Relaxed structures from a DFT study of these cases:
- an O vacancy with added S near the interface of amorphous HfO2 on amorphous InGa3Zn2O8
- an O vacancy near the interface of amorphous HfO2 on amorphous InGa3Zn2O8

They can include metastable forms and reference structures, such as a clean host or a free molecule. Learned potentials proposed many of the starting structures, and made any amorphous part.

A periodic cell (Ga30Hf40In10O159SZn20, charge +2), relaxed in r2SCAN:
260
Lattice="11 0 0 0 11 0 0 0 25.96" pbc="T T T"
Ga 0.881 4.83 0.201
O 0.607 1.269 0.377
Ga 1.838 9.285 0.555
O 4.532 5.694 0.698
O 0.661 7.891 0.717
O 4.319 10.948 0.671
O 10.252 5.782 0.928
O 3.498 8.417 0.921
Zn 4.772 1.865 0.979
In 9.736 2.394 1.106
O 7.652 9.918 1.335
Zn 7.263 0.819 1.719
O 1.836 5.467 1.699
O 7.212 5.838 1.659
Zn 7.107 7.927 1.819
In 9.755 9.816 1.851
O 1.001 10.285 1.905
Ga 1.397 1.244 2.118
O 6.22 2.58 2.133
Zn 5.744 4.542 2.066
Ga 4.525 9.731 2.11
O 3.152 1.983 2.151
Ga 0.497 6.741 2.261
O 9.109 7.77 2.297
O 0.591 2.99 2.375
O 9.314 0.83 2.495
Ga 8.901 5.541 2.51
In 3.464 6.738 2.479
O 8.884 3.67 2.552
Zn 2.647 3.798 2.685
O 5.254 8.032 2.868
O 5.774 0.016 3.006
O 1.684 7.824 3.159
O 4.265 4.872 3.35
O 3.324 10.127 3.445
O 10.58 5.75 3.548
Zn 7.563 2.791 3.628
Zn 4.059 0.968 3.67
Ga 1.48 9.631 3.711
Ga 0.192 4.029 3.882
O 1.169 0.709 4.023
O 10.323 9.616 3.999
O 8.134 6.05 4.225
In 10.094 0.773 4.518
O 1.925 4.249 4.546
In 9.12 7.895 4.471
Ga 6.771 10.6 4.473
Ga 5.511 7.836 4.718
O 7.155 8.837 4.668
O 8.03 0.937 4.942
O 3.473 6.867 4.856
O 10.261 2.928 5.023
O 6.609 3.527 5.071
Ga 3.499 5.017 5.14
O 3.7 1.882 5.255
Ga 7.221 5.16 5.506
O 1.669 9.362 5.586
O 5.882 6.379 5.731
O 5.906 0.169 5.995
In 1.935 1.101 5.984
Zn 5.094 2.813 6.118
Ga 2.809 8.048 6.077
O 4.623 8.643 6.34
O 9.828 7.829 6.425
O 10.838 0.273 6.556
Zn 0.051 9.282 6.684
Ga 7.488 1.028 6.777
Ga 10.523 3.337 6.793
O 4.106 4.445 6.8
Ga 4.778 10.317 7.131
O 1.143 2.582 7.245
O 7.943 5.186 7.223
O 10.516 5.09 7.273
O 3.077 10.97 7.435
O 6.339 2.271 7.543
O 9.152 2.259 7.549
Zn 5.715 7.158 7.455
Ga 9.089 6.628 7.614
O 2.076 7.509 7.683
O 8.352 10.695 7.805
Zn 0.945 5.97 7.998
Ga 9.963 0.583 8.218
O 7.454 7.642 8.187
In 7.747 3.569 8.559
O 5.811 10.355 8.639
Ga 4.259 4.601 8.686
O 0.425 9.805 8.689
Zn 1.887 2.423 8.929
O 4.563 6.581 8.908
Ga 7.455 9.361 8.879
Ga 2.239 10.273 8.93
Zn 5.565 1.424 9.154
O 3.819 2.831 9.199
O 10.189 6.921 9.195
O 2.327 5.429 9.345
Ga 2.871 7.359 9.437
O 6.053 4.544 9.504
O 3.51 9.13 9.611
O 7.343 1.872 9.948
O 2.111 0.72 10.033
Ga 10.733 8.684 10.043
O 9.987 0.915 10.061
O 8.929 9.302 10.193
O 8.913 4.122 10.352
In 6.204 6.485 10.379
O 0.892 3.022 10.512
O 6.389 8.737 10.525
Ga 9.542 5.855 10.618
O 1.372 7.812 10.623
Ga 4.871 9.855 10.744
O 4.987 0.692 10.829
Ga 1.636 4.642 10.883
Ga 8.373 0.734 10.988
Zn 0.602 0.477 11.156
In 3.488 2.013 11.24
O 8.108 6.775 11.213
Zn 7.319 3.284 11.304
O 3.258 4.109 11.609
O 0.065 5.365 11.563
Ga 7.904 8.708 11.718
In 10.245 3.054 11.921
O 4.783 6.814 11.865
O 0.142 9.66 11.869
O 7.756 10.579 12.284
O 8.349 1.994 12.455
Ga 1.153 8.111 12.513
O 4.465 9.478 12.486
S 5.944 4.127 12.722
Ga 3.878 5.455 12.659
O 0.028 1.319 12.832
O 2.85 1.046 12.937
O 2.184 6.438 12.99
Zn 5.537 8.07 13.24
O 10.56 7.417 13.259
O 1.161 3.686 13.398
O 7.456 8.172 13.416
O 9.54 4.272 13.514
Zn 10.382 10.5 13.471
Hf 0.204 5.506 13.713
Zn 3.34 10.287 13.707
Hf 7.462 0.811 14.093
O 6.741 4.476 14.122
Hf 1.585 1.938 14.177
O 1.96 8.731 14.171
O 4.054 5.335 14.541
Zn 8.868 7.55 14.476
O 8.992 10.764 14.824
O 5.826 1.986 14.929
Hf 3.001 7.095 14.938
O 0.59 0.074 15.039
O 4.849 7.962 15.069
O 6.168 10.539 15.212
O 8.572 2.213 15.27
Hf 8.561 4.226 15.312
O 9.73 5.965 15.27
O 3.286 2.549 15.372
Hf 5.097 3.837 15.41
O 1.388 5.793 15.413
O 3.129 10.674 15.592
O 0.658 2.425 16.015
Hf 10.061 1.09 16.146
Hf 4.723 0.722 16.249
O 7.846 7.761 16.289
Hf 1.351 9.613 16.32
Hf 6.149 8.893 16.406
O 6.867 4.666 16.498
O 2.608 7.916 16.713
O 10.819 7.996 16.672
Hf 0.058 5.962 16.896
O 9.815 4.269 17.015
Hf 2.275 2.991 17.195
O 4.353 3.906 17.27
O 10.404 10.438 17.342
O 6.083 1.358 17.673
Hf 9.145 8.628 17.744
O 4.898 9.962 17.675
O 5.398 7.422 17.758
O 3.565 1.578 17.887
O 1.577 4.724 17.933
O 7.554 9.866 17.891
O 9.556 1.745 17.996
Hf 6.755 6.015 17.983
O 2.129 10.117 18.037
Hf 3.534 8.288 18.503
O 1.187 2.013 18.673
O 8.351 6.947 18.757
Hf 5.278 2.873 18.873
Hf 10.39 3.475 18.887
O 10.731 5.9 18.922
O 1.619 7.747 19.219
Hf 6.52 0.104 19.316
Hf 10.091 0.251 19.329
O 5.966 4.868 19.319
Hf 2.727 0.531 19.451
O 3.675 6.405 19.53
O 10.093 9.005 19.491
O 8.806 4.36 19.82
O 6.97 2.206 19.874
Hf 1.678 5.778 19.867
O 4.725 1.014 20.054
O 3.427 9.568 20.147
O 0.832 10.913 20.32
O 8.348 10.924 20.278
O 4.142 3.452 20.431
O 9.963 2.02 20.481
O 0.66 4.011 20.461
Hf 9.439 6.242 20.473
Hf 0.866 8.881 20.697
O 6.201 9.727 20.922
Hf 4.621 5.341 21.126
O 2.444 1.647 21.223
O 0.276 6.851 21.303
Hf 7.77 3.304 21.361
O 8.221 7.592 21.386
Hf 0.612 2.267 21.588
O 2.585 5.645 21.698
O 6.564 4.886 21.837
O 5.291 7.168 21.937
Hf 4.444 9.086 21.911
Hf 8.132 9.572 21.857
O 10.28 9.509 22.007
Hf 4.278 2.054 22.078
O 9.008 5.232 22.231
O 2.309 8.463 22.162
O 6.291 2.195 22.523
O 4.303 10.992 22.563
O 4.214 4.018 22.89
Hf 7.174 6.589 22.878
O 8.754 2.695 23.044
Hf 1.648 6.77 23.105
O 0.5 3.438 23.187
O 0.46 0.902 23.263
O 7.169 8.636 23.467
O 8.665 10.689 23.549
Hf 10.674 10.154 23.844
Hf 9.656 4.329 23.95
O 0.306 8.191 23.967
O 4.316 8.91 24.039
O 3.204 1.715 24.067
Hf 7.143 2.137 24.436
O 5.824 5.927 24.423
O 3.129 6.355 24.388
O 0.323 5.759 24.492
O 8.596 6.374 24.506
Hf 3.93 10.846 24.591
O 6.086 0.267 24.701
Hf 1.288 2.162 24.698
Hf 4.152 4.447 24.813
O 1.933 10.251 24.965
O 8.046 3.855 25.139
Hf 7.482 9.901 25.172
O 5.431 2.969 25.39
Hf 10.19 7.316 25.4
Hf 4.661 7.422 25.372
O 2.345 3.809 25.499
O 10.699 3.458 25.56
O 9.599 9.345 25.566
Zn 7.234 5.475 25.762
O 8.236 1.198 25.909
O 6.371 8.264 25.947

A periodic cell (Ga30Hf40In10O159SZn20, charge +2), relaxed in r2SCAN:
260
Lattice="11 0 0 0 11 0 0 0 25.96" pbc="T T T"
Ga 0.875 4.83 0.194
O 0.613 1.272 0.378
Ga 1.835 9.288 0.554
O 4.534 5.694 0.682
O 0.666 7.884 0.702
O 4.325 10.952 0.661
O 10.247 5.779 0.919
O 3.497 8.421 0.907
Zn 4.773 1.87 0.978
In 9.743 2.389 1.109
O 7.652 9.919 1.33
Zn 7.261 0.82 1.718
O 1.838 5.462 1.686
O 7.218 5.843 1.659
Zn 7.115 7.929 1.815
In 9.759 9.819 1.858
O 0.998 10.281 1.906
Ga 1.4 1.238 2.126
O 6.219 2.583 2.127
Zn 5.753 4.547 2.075
Ga 4.529 9.733 2.098
O 3.155 1.984 2.15
Ga 0.5 6.738 2.25
O 9.122 7.774 2.287
O 0.588 2.979 2.382
O 9.314 0.829 2.498
O 8.877 3.662 2.54
Ga 8.912 5.529 2.508
In 3.46 6.741 2.475
Zn 2.656 3.801 2.681
O 5.248 8.033 2.848
O 5.778 0.015 3.008
O 1.689 7.821 3.141
O 4.269 4.892 3.342
O 3.322 10.125 3.424
O 10.596 5.738 3.534
Zn 7.571 2.775 3.624
Zn 4.054 0.959 3.665
Ga 1.489 9.617 3.724
Ga 0.214 4.026 3.894
O 1.177 0.699 4.029
O 10.332 9.616 4.005
O 8.17 6.038 4.226
In 10.107 0.785 4.526
O 1.95 4.239 4.537
In 9.127 7.896 4.467
Ga 6.779 10.602 4.478
O 7.158 8.833 4.643
Ga 5.495 7.844 4.695
O 8.042 0.945 4.936
O 3.45 6.877 4.891
O 10.274 2.946 5.045
O 6.62 3.514 5.064
Ga 3.513 5.03 5.145
O 3.712 1.818 5.279
Ga 7.241 5.146 5.493
O 1.693 9.346 5.6
O 5.884 6.355 5.654
O 5.936 0.169 6.01
In 1.944 1.047 6.005
Zn 5.104 2.787 6.105
Ga 2.827 8.034 6.172
O 4.656 8.658 6.313
O 9.847 7.825 6.415
O 10.842 0.269 6.556
Zn 0.063 9.281 6.681
Ga 7.51 1.05 6.775
Ga 10.56 3.359 6.818
O 4.112 4.393 6.778
Ga 4.798 10.315 7.137
O 1.164 2.557 7.247
O 7.961 5.189 7.219
O 10.58 5.11 7.326
Zn 5.794 7.17 7.365
O 6.356 2.281 7.547
O 3.089 10.924 7.468
O 9.178 2.275 7.568
Ga 9.138 6.612 7.606
O 2.135 7.578 7.812
O 8.368 10.714 7.799
Zn 0.995 6.061 8.068
Ga 9.98 0.587 8.233
O 7.488 7.661 8.171
In 7.757 3.573 8.577
Ga 4.273 4.592 8.658
O 4.626 6.532 8.711
O 0.405 9.828 8.695
O 5.826 10.366 8.655
Zn 1.915 2.361 8.922
Ga 7.477 9.378 8.857
Ga 2.25 10.168 8.945
Zn 5.541 1.421 9.158
O 3.846 2.8 9.204
O 10.217 6.931 9.197
O 2.378 5.381 9.375
O 6.058 4.517 9.567
Ga 3.064 7.256 9.713
O 3.553 9.101 9.664
O 2.119 0.657 10.032
O 7.299 1.889 9.97
Ga 10.745 8.682 10.036
O 9.947 0.942 10.086
O 8.939 9.328 10.169
In 6.173 6.541 10.299
O 8.902 4.119 10.363
O 0.873 2.953 10.501
Ga 9.552 5.847 10.604
O 6.388 8.734 10.553
O 1.367 7.834 10.658
Ga 4.877 9.844 10.766
O 5.019 0.676 10.893
Ga 1.636 4.559 10.867
Ga 8.327 0.75 10.996
O 8.118 6.812 11.118
Zn 0.584 0.508 11.154
In 3.47 1.96 11.232
O 4.252 6.724 11.244
Zn 7.143 3.294 11.315
O 0.075 5.331 11.552
O 3.194 3.998 11.717
Ga 7.951 8.685 11.676
In 10.17 3.072 11.883
O 0.12 9.69 11.888
O 7.776 10.569 12.298
O 8.211 2.034 12.47
Ga 3.825 5.495 12.545
Ga 1.119 8.127 12.517
O 4.419 9.405 12.509
S 6.18 4.759 12.597
O 10.948 1.358 12.838
O 2.774 0.999 12.922
O 2.153 6.455 13.02
O 10.533 7.418 13.25
O 1.124 3.692 13.434
O 7.531 8.15 13.386
O 9.511 4.291 13.505
Zn 5.737 8.6 13.534
Zn 10.329 10.521 13.459
Hf 0.203 5.508 13.707
Zn 3.245 10.272 13.69
Hf 7.456 0.866 14.085
O 6.734 4.669 14.141
Hf 1.542 1.943 14.164
O 1.936 8.735 14.186
O 4.053 5.354 14.451
Zn 8.911 7.59 14.521
O 5.802 2.049 14.832
O 8.963 10.787 14.837
Hf 3.005 7.1 14.927
O 0.569 0.076 15.032
O 4.855 7.983 15.132
O 6.113 10.535 15.164
O 8.557 2.241 15.273
Hf 8.559 4.258 15.307
O 9.741 5.975 15.277
O 3.285 2.536 15.356
Hf 5.087 3.894 15.376
O 1.397 5.798 15.419
O 3.127 10.669 15.596
O 0.645 2.425 16.011
Hf 10.043 1.097 16.146
Hf 4.681 0.784 16.202
O 7.826 7.79 16.296
Hf 1.339 9.616 16.313
O 6.851 4.65 16.504
Hf 6.138 8.949 16.504
O 2.596 7.919 16.713
O 10.804 8.007 16.664
Hf 0.065 5.97 16.9
O 9.816 4.281 17.012
Hf 2.254 3.008 17.179
O 4.337 3.939 17.226
O 10.387 10.447 17.342
O 6.058 1.383 17.625
Hf 9.146 8.638 17.745
O 4.886 10.01 17.733
O 5.395 7.449 17.792
O 3.55 1.604 17.866
O 1.574 4.738 17.936
O 7.549 9.893 17.889
O 9.541 1.754 17.994
Hf 6.749 6.027 17.974
O 2.111 10.127 18.032
Hf 3.503 8.295 18.514
O 1.181 2.032 18.662
O 8.342 6.955 18.75
Hf 5.262 2.899 18.845
Hf 10.372 3.486 18.887
O 10.718 5.907 18.921
O 1.594 7.756 19.215
Hf 6.486 0.128 19.309
Hf 10.065 0.26 19.331
O 5.946 4.887 19.301
Hf 2.708 0.549 19.435
O 3.653 6.42 19.532
O 10.078 9.018 19.492
O 6.946 2.223 19.847
O 8.787 4.371 19.811
Hf 1.66 5.785 19.873
O 4.704 1.03 20.034
O 3.38 9.579 20.155
O 0.814 10.932 20.311
O 8.32 10.941 20.275
O 4.133 3.465 20.412
O 9.945 2.031 20.478
O 0.643 4.017 20.459
Hf 9.428 6.251 20.474
Hf 0.864 8.899 20.701
O 6.18 9.74 20.907
Hf 4.607 5.35 21.126
O 2.432 1.66 21.212
O 0.265 6.861 21.3
Hf 7.756 3.308 21.353
O 8.209 7.601 21.376
Hf 0.597 2.269 21.587
O 2.571 5.649 21.699
O 6.555 4.894 21.822
Hf 8.117 9.581 21.85
O 5.279 7.176 21.93
Hf 4.428 9.095 21.908
O 10.27 9.52 21.998
Hf 4.265 2.065 22.07
O 8.996 5.236 22.225
O 2.295 8.469 22.167
O 6.283 2.199 22.506
O 4.293 0.002 22.553
O 4.208 4.025 22.88
Hf 7.165 6.595 22.875
O 8.743 2.701 23.034
Hf 1.636 6.773 23.109
O 0.49 3.441 23.183
O 0.452 0.904 23.258
O 7.16 8.641 23.458
O 8.657 10.693 23.542
Hf 10.664 10.156 23.841
Hf 9.645 4.333 23.948
O 0.289 8.193 23.959
O 4.313 8.917 24.03
O 3.197 1.72 24.055
Hf 7.137 2.138 24.428
O 5.82 5.931 24.411
O 3.123 6.361 24.382
O 0.312 5.761 24.487
O 8.588 6.378 24.5
Hf 3.926 10.853 24.586
O 6.082 0.27 24.687
Hf 1.282 2.163 24.695
Hf 4.148 4.451 24.811
O 1.93 10.254 24.961
O 8.033 3.861 25.128
Hf 7.478 9.906 25.171
O 5.424 2.968 25.377
Hf 10.179 7.321 25.402
Hf 4.657 7.427 25.366
O 2.338 3.812 25.486
O 10.691 3.457 25.554
O 9.594 9.35 25.561
Zn 7.225 5.48 25.761
O 8.23 1.201 25.902
O 6.37 8.266 25.94

A periodic cell (Ga30Hf40In10O159SZn20), relaxed in r2SCAN:
260
Lattice="11 0 0 0 11 0 0 0 25.96" pbc="T T T"
O 6.315 8.383 0.006
Ga 0.873 4.837 0.206
O 0.609 1.305 0.354
Ga 1.823 9.329 0.552
O 4.519 5.735 0.731
O 4.294 10.977 0.656
O 0.596 7.985 0.787
O 3.468 8.452 0.912
Zn 4.767 1.88 0.992
O 10.274 5.815 0.952
In 9.705 2.444 1.074
O 7.687 9.961 1.339
Zn 7.27 0.852 1.729
O 1.835 5.499 1.689
O 7.176 5.86 1.715
Zn 7.087 7.965 1.791
In 9.775 9.834 1.829
O 1.016 10.345 1.914
Ga 1.377 1.288 2.108
O 6.231 2.601 2.135
Zn 5.734 4.554 2.126
Ga 4.509 9.767 2.095
O 3.139 2.01 2.153
O 0.574 3.034 2.348
Ga 0.504 6.764 2.275
O 9.054 7.783 2.311
O 9.326 0.875 2.468
Ga 8.887 5.604 2.537
In 3.465 6.765 2.455
O 8.891 3.721 2.554
Zn 2.62 3.823 2.675
O 5.241 8.073 2.849
O 5.753 0.054 2.993
O 1.692 7.859 3.16
O 4.225 4.884 3.349
O 3.324 10.159 3.456
Zn 7.577 2.832 3.644
O 10.577 5.793 3.562
Zn 4.025 0.998 3.694
Ga 1.481 9.674 3.714
Ga 0.141 4.056 3.863
O 1.155 0.767 4.036
O 10.29 9.657 3.972
O 8.153 6.069 4.282
In 10.067 0.797 4.511
O 1.875 4.258 4.534
In 9.057 7.96 4.472
Ga 6.736 10.669 4.482
Ga 5.472 7.882 4.699
O 7.109 8.904 4.673
O 3.481 6.896 4.825
O 7.997 1.011 4.926
O 10.212 2.958 5.007
O 6.543 3.615 5.01
Ga 3.438 5.046 5.114
O 3.656 1.996 5.229
Ga 7.208 5.193 5.561
O 1.603 9.348 5.567
O 5.909 6.465 5.744
O 5.862 0.257 5.984
In 1.875 1.295 5.998
Ga 2.755 8.05 6.041
Zn 5.051 2.918 6.113
O 4.555 8.714 6.282
O 9.714 7.931 6.434
O 10.823 0.341 6.55
Zn 0.013 9.328 6.683
Ga 7.452 1.147 6.79
Ga 10.372 3.41 6.783
O 4.033 4.549 6.781
O 10.54 5.188 7.146
Ga 4.715 10.39 7.09
O 1.014 2.708 7.29
O 7.979 5.136 7.252
O 3.017 0.06 7.363
Zn 5.62 7.286 7.417
O 9.052 2.285 7.522
O 6.271 2.374 7.51
Ga 9.114 6.599 7.551
O 2.015 7.462 7.617
O 8.315 10.719 7.732
Zn 0.97 5.875 8.07
Ga 9.901 0.635 8.203
O 7.401 7.611 8.241
O 5.753 10.266 8.583
Ga 4.214 4.718 8.676
O 0.369 9.825 8.654
In 7.688 3.594 8.788
Ga 7.449 9.405 8.809
O 4.495 6.723 8.878
Ga 2.163 10.412 8.869
Zn 1.709 2.718 9.001
Zn 5.434 1.601 9.111
O 3.719 2.958 9.116
O 10.198 6.939 9.129
O 5.982 4.697 9.386
Ga 2.788 7.444 9.367
O 2.307 5.521 9.485
O 3.392 9.213 9.522
O 7.216 1.86 9.825
O 1.914 0.85 9.936
O 9.918 0.946 10.038
Ga 10.699 8.699 10.014
In 6.342 6.634 10.128
O 9.267 3.98 10.168
O 8.895 9.253 10.16
Ga 9.693 5.729 10.443
O 6.41 8.794 10.489
O 4.708 0.704 10.594
O 1.319 7.853 10.589
Ga 4.844 9.899 10.566
O 1.178 3.213 10.78
Ga 8.282 1.119 11.007
Zn 0.488 0.454 11.118
In 3.329 2.121 11.13
O 8.145 6.353 11.201
Ga 1.816 4.98 11.273
O 3.406 4.15 11.71
O 0.013 5.423 11.677
Ga 7.838 9.124 11.699
O 0.051 9.632 11.825
O 5.241 6.598 11.907
In 10.412 3.104 12.015
O 7.428 10.883 12.164
O 4.46 9.389 12.306
Ga 4.744 4.999 12.525
Zn 7.868 4.984 12.506
Ga 1.155 8.137 12.485
O 8.749 1.958 12.564
S 6.301 3.446 12.749
O 2.075 6.409 12.808
O 0.341 1.223 12.902
O 3.167 1.244 12.988
Zn 5.656 8.098 13.123
O 7.612 8.203 13.215
Zn 10.376 10.537 13.428
O 1.006 3.728 13.499
O 10.63 7.537 13.467
Zn 3.49 10.371 13.545
O 9.376 4.522 13.607
Hf 0.182 5.604 13.845
Hf 7.405 1.01 14.034
O 2.168 8.715 14.028
Hf 1.807 2.049 14.175
O 4.274 5.294 14.314
Zn 9.047 7.861 14.475
Hf 3.151 6.961 14.644
O 8.818 10.781 14.636
O 4.944 7.914 14.914
O 5.716 1.901 15.08
O 0.211 10.435 15.164
O 6.152 10.479 15.218
O 8.602 2.229 15.295
Hf 5.178 3.807 15.34
O 1.623 5.759 15.299
O 3.015 10.925 15.372
O 3.144 2.99 15.523
O 10.054 5.891 15.624
Hf 8.849 4.218 15.728
O 6.976 4.933 15.665
O 0.722 1.829 15.877
Hf 9.95 0.823 16.091
O 8.072 7.959 16.084
Hf 1.57 9.436 16.14
Hf 4.74 0.526 16.319
Hf 6.204 8.732 16.347
O 2.716 7.678 16.571
O 10.985 8.07 16.8
O 10.982 3.997 16.982
Hf 0.633 6.139 17.035
Hf 1.871 2.969 17.222
O 5.223 4.003 17.292
O 4.738 9.734 17.451
O 5.492 7.175 17.582
O 9.92 10.387 17.552
O 8.417 4.286 17.681
O 6.042 1.139 17.756
Hf 9.105 8.473 17.807
O 3.511 1.755 17.876
O 9.563 1.832 17.878
Hf 6.761 5.547 17.899
O 2.111 10.115 17.887
O 2.159 4.845 17.997
O 7.337 9.556 18.034
Hf 3.67 8.054 18.407
O 1.053 1.767 18.69
O 8.192 6.803 18.684
Hf 10.074 3.63 18.847
Hf 5.271 2.743 18.919
O 10.742 5.744 18.872
O 1.694 7.535 19.038
Hf 10.177 0.457 19.252
Hf 2.697 0.459 19.356
Hf 6.579 10.979 19.375
O 6.14 4.665 19.566
O 3.864 6.391 19.644
O 10.115 8.38 19.591
O 6.984 2.06 19.881
Hf 1.799 5.63 19.913
O 4.674 0.915 20.038
O 3.474 9.412 20.011
O 8.857 4.492 20.216
O 0.829 10.713 20.197
O 8.482 10.794 20.173
O 0.74 3.919 20.304
Hf 9.455 6.448 20.439
O 9.88 2.088 20.478
O 4.147 3.414 20.472
Hf 0.909 8.723 20.555
O 6.229 9.774 21.027
O 2.373 1.575 21.162
Hf 4.738 5.301 21.217
Hf 7.639 3.291 21.323
O 0.4 6.741 21.286
O 8.086 7.662 21.338
Hf 0.581 2.33 21.527
O 2.67 5.584 21.745
Hf 4.415 9.034 21.86
Hf 8.191 9.599 21.866
O 5.322 7.173 22.009
O 10.325 9.442 21.98
Hf 4.202 1.998 22.058
O 6.627 4.887 22.061
O 2.32 8.415 22.097
O 9.13 5.647 22.435
O 6.22 2.14 22.522
O 4.219 10.943 22.529
O 4.231 3.971 22.933
O 8.691 2.818 22.984
Hf 7.265 6.654 22.958
O 0.473 3.49 23.134
Hf 1.653 6.747 23.086
O 0.45 0.937 23.227
O 7.285 8.677 23.536
O 8.73 10.748 23.527
Hf 10.727 10.152 23.791
Hf 9.642 4.394 23.919
O 3.175 1.696 24.04
O 0.356 8.185 23.975
O 4.298 8.902 24.013
Hf 7.099 2.185 24.417
O 3.125 6.356 24.404
O 0.333 5.777 24.518
O 5.82 5.958 24.483
Hf 3.929 10.835 24.562
O 6.074 0.286 24.67
Hf 1.266 2.184 24.663
O 8.535 6.459 24.712
Hf 4.148 4.48 24.823
O 1.915 10.26 24.943
O 8.053 3.872 25.148
Hf 7.522 9.972 25.174
O 5.424 2.989 25.409
Hf 10.211 7.342 25.407
Hf 4.663 7.448 25.368
O 10.688 3.486 25.531
O 2.339 3.814 25.492
O 9.636 9.395 25.545
Zn 7.207 5.45 25.826
O 8.201 1.223 25.879
